Relaxed surfaces of Sb3Se2 (R-3m)

Miller indices refer to the conventional cell with roughly a = 4.2 Å, c = 28.2 Å. A slab's termination, or an adsorbate's site, needn't be the most stable one. Unless it was free, the lattice is the bulk crystal's, which may come from another functional.

A (0001) slab with Sb2 beyond the crystal's formula (Sb5Se2), relaxed in r2SCAN+rVV10:
7
Lattice="4.0863 0 0 -2.0431 3.5388 0 0 0 25.4813" pbc="T T F"
Sb 0 0 7.143
Sb 2.043 1.18 8.756
Se 0 2.359 11.11
Sb 0 0 12.741
Se 2.043 1.18 14.372
Sb 0 2.359 16.725
Sb 0 0 18.338

A (0001) slab with SbSe2 beyond the crystal's formula (Sb4Se4), relaxed in r2SCAN+rVV10:
8
Lattice="4.0863 0 0 -2.0431 3.5388 0 0 0 27.1362" pbc="T T F"
Se 0 0 7.311
Sb 2.043 1.18 8.854
Se 0 2.359 10.538
Sb 0 0 12.746
Sb 2.043 1.18 14.39
Se 0 2.359 16.598
Sb 0 0 18.282
Se 2.043 1.18 19.825

A (0001) slab with Sb3 beyond the crystal's formula (Sb12Se6), relaxed in r2SCAN+rVV10:
18
Lattice="4.0863 0 0 0 7.0776 0 0 0 33.4401" pbc="T T F"
Se 2.043 3.427 7.943
Sb 0 1.865 8.475
Sb 2.043 5.972 11.08
Sb 0 2.358 11.317
Sb 2.043 3.684 12.817
Sb 0 7.013 12.816
Se 0 4.707 14.974
Se 2.043 1.198 15.154
Sb 0 2.334 16.748
Sb 2.043 5.923 16.692
Se 0 7.059 18.287
Se 2.043 3.55 18.467
Sb 2.043 1.244 20.624
Sb 0 4.573 20.623
Sb 2.043 5.899 22.123
Sb 0 2.285 22.36
Sb 2.043 6.392 24.965
Se 0 4.83 25.497
